Relaxed point defects in MnCo2Sc6O12 (I41/amd)

Each is one defect in a periodic cell, named by the atoms that it adds and removes. Nearby atoms may have rearranged, and its site needn't be the most stable one. Unless it was free, the lattice is the bulk crystal's, which may come from another functional.

One O vacancy (Co8Mn4O47Sc24, net moment 4 μB), relaxed in r2SCAN+rVV10+U:
83
Lattice="-6.1918 -6.1918 0 6.1918 -6.1918 0 9.2876 9.2876 13.1366" pbc="T T T"
Sc -3.091 -6.2 0.003
Sc 3.089 -6.199 -0.001
Sc -3.092 -3.099 -0.001
Sc 3.091 -3.104 0.003
O -4.533 -7.747 0.068
O -1.659 -7.749 0.07
O 1.658 -7.745 0.066
O 4.532 -7.742 0.064
Co -0.002 -4.645 1.099
Co 6.193 -4.645 1.102
O 3.097 -9.143 2.079
O 3.094 -6.328 2.081
O 3.094 -2.962 2.09
O 3.097 -0.149 2.085
Sc -1.543 -7.748 2.182
Sc 1.547 -7.735 2.184
Sc 4.645 -7.732 2.182
Sc 1.542 -1.553 2.18
O -0.004 -6.302 2.272
O -0.006 -2.984 2.272
O 6.197 -2.986 2.274
O 0.003 -0.109 2.273
Mn 3.095 -4.656 3.309
Mn -3.096 -4.638 3.279
O 1.436 -7.725 4.288
O -1.437 -1.533 4.287
O 1.434 -1.549 4.294
O 4.757 -1.549 4.295
Sc -0.028 -3.077 4.381
Sc 6.218 -3.077 4.384
Sc -0.003 -0.005 4.388
Sc 6.194 -0.004 4.386
O 1.39 -4.627 4.483
O 4.8 -4.627 4.484
O 7.601 -4.643 4.48
O 4.781 1.549 4.479
Co 3.095 -1.554 5.457
Co 3.096 -7.573 5.579
O 6.195 -6.065 6.501
O 6.197 -3.195 6.503
O 6.187 0.126 6.5
O 6.186 2.997 6.502
Sc 1.509 -4.615 6.552
Sc 4.682 -4.615 6.552
O 3.095 -3.235 6.621
O 3.095 0.106 6.629
Sc 1.563 1.56 6.559
Sc 4.628 1.559 6.559
O 3.096 2.991 6.645
Co 6.21 -1.528 7.665
Co 6.173 4.663 7.665
O 4.492 -4.675 8.627
O 7.89 1.517 8.627
Sc 3.095 -3.105 8.732
Sc 3.095 -0.015 8.736
O 1.69 1.541 8.652
O 4.501 1.54 8.652
Sc 3.096 3.094 8.741
O 4.532 -1.563 8.831
Sc 9.288 -0.023 8.788
O 7.85 4.628 8.831
O 7.853 -1.549 8.857
O 10.722 -1.549 8.858
Mn 6.194 1.534 9.845
Mn 12.38 1.534 9.844
O 9.287 3.191 10.845
O 9.288 -2.996 10.865
O 3.095 -0.122 10.852
O 9.288 -0.116 10.868
Sc 7.744 4.633 10.95
Sc 10.83 4.635 10.949
Sc 7.743 -1.566 10.97
O 6.192 -0.154 11.048
O 6.194 3.225 11.048
O 12.381 3.227 11.044
Sc 4.641 4.624 10.971
O 6.19 6.037 11.045
Co 9.287 1.548 12.044
Co 9.287 7.727 12.036
O 4.758 4.636 13.071
O 7.632 4.637 13.059
O 10.94 4.637 13.058
O 13.819 4.636 13.07
